Relaxed crystal structures

Pr4MnFe3Si4 (P-4m2), relaxed in r2SCAN:
{"group": "P-4m2", "cell": {"a": 4.196, "c": 13.856}, "sites": [["Pr", "2g", 0, 0.5, 0.1598], ["Pr", "2g", 0, 0.5, 0.6652], ["Fe", "1a", 0, 0, 0], ["Fe", "1b", 0.5, 0.5, 0], ["Fe", "1c", 0.5, 0.5, 0.5], ["Mn", "1d", 0, 0, 0.5], ["Si", "2g", 0, 0.5, 0.4029], ["Si", "2g", 0, 0.5, 0.9113]]}

Sm4MnNi3Si4 (Pm), relaxed in LDA:
{"group": "Pm", "cell": {"a": 7.05, "b": 4.213, "c": 6.645, "beta": 91.16}, "sites": [["Sm", "1a", 0.008, 0, 0.69], ["Sm", "1b", 0.5497, 0.5, 0.1986], ["Sm", "1b", 0.0507, 0.5, 0.3429], ["Sm", "1a", 0.4995, 0, 0.8317], ["Mn", "1a", 0.1642, 0, 0.0854], ["Ni", "1b", 0.3771, 0.5, 0.5957], ["Ni", "1b", 0.8843, 0.5, 0.9434], ["Ni", "1a", 0.6827, 0, 0.4376], ["Si", "1a", 0.339, 0, 0.3991], ["Si", "1b", 0.2141, 0.5, 0.9185], ["Si", "1b", 0.7127, 0.5, 0.623], ["Si", "1a", 0.8405, 0, 0.1219]]}

Tb4MnNi3Si4 (Pm), relaxed in r2SCAN:
{"group": "Pm", "cell": {"a": 6.94, "b": 4.18, "c": 7.247, "beta": 91.1}, "sites": [["Tb", "1a", 0.008, 0, 0.69], ["Tb", "1b", 0.5332, 0.5, 0.2005], ["Tb", "1b", 0.0192, 0.5, 0.3048], ["Tb", "1a", 0.5178, 0, 0.7853], ["Mn", "1a", 0.1938, 0, 0.074], ["Ni", "1b", 0.3444, 0.5, 0.5706], ["Ni", "1b", 0.8665, 0.5, 0.9226], ["Ni", "1a", 0.7099, 0, 0.4154], ["Si", "1a", 0.3265, 0, 0.4091], ["Si", "1b", 0.2265, 0.5, 0.8872], ["Si", "1b", 0.7117, 0.5, 0.585], ["Si", "1a", 0.8198, 0, 0.0861]]}

Lu4MnNi3Si4 (P21/m), relaxed in LDA:
{"group": "P2_1/m", "cell": {"a": 6.565, "b": 4.038, "c": 13.695, "beta": 90.62}, "sites": [["Lu", "2e", -0.0129, 0.25, 0.3483], ["Lu", "2e", -0.0051, 0.25, 0.8465], ["Lu", "2e", 0.4857, 0.25, 0.4003], ["Lu", "2e", 0.4893, 0.25, 0.9011], ["Mn", "2e", 0.1586, 0.25, 0.0364], ["Ni", "2e", 0.1862, 0.25, 0.5402], ["Ni", "2e", 0.6745, 0.25, 0.2127], ["Ni", "2e", 0.6815, 0.25, 0.7092], ["Si", "2e", 0.2981, 0.25, 0.1979], ["Si", "2e", 0.3121, 0.25, 0.7031], ["Si", "2e", 0.8009, 0.25, 0.0459], ["Si", "2e", 0.8097, 0.25, 0.5456]]}
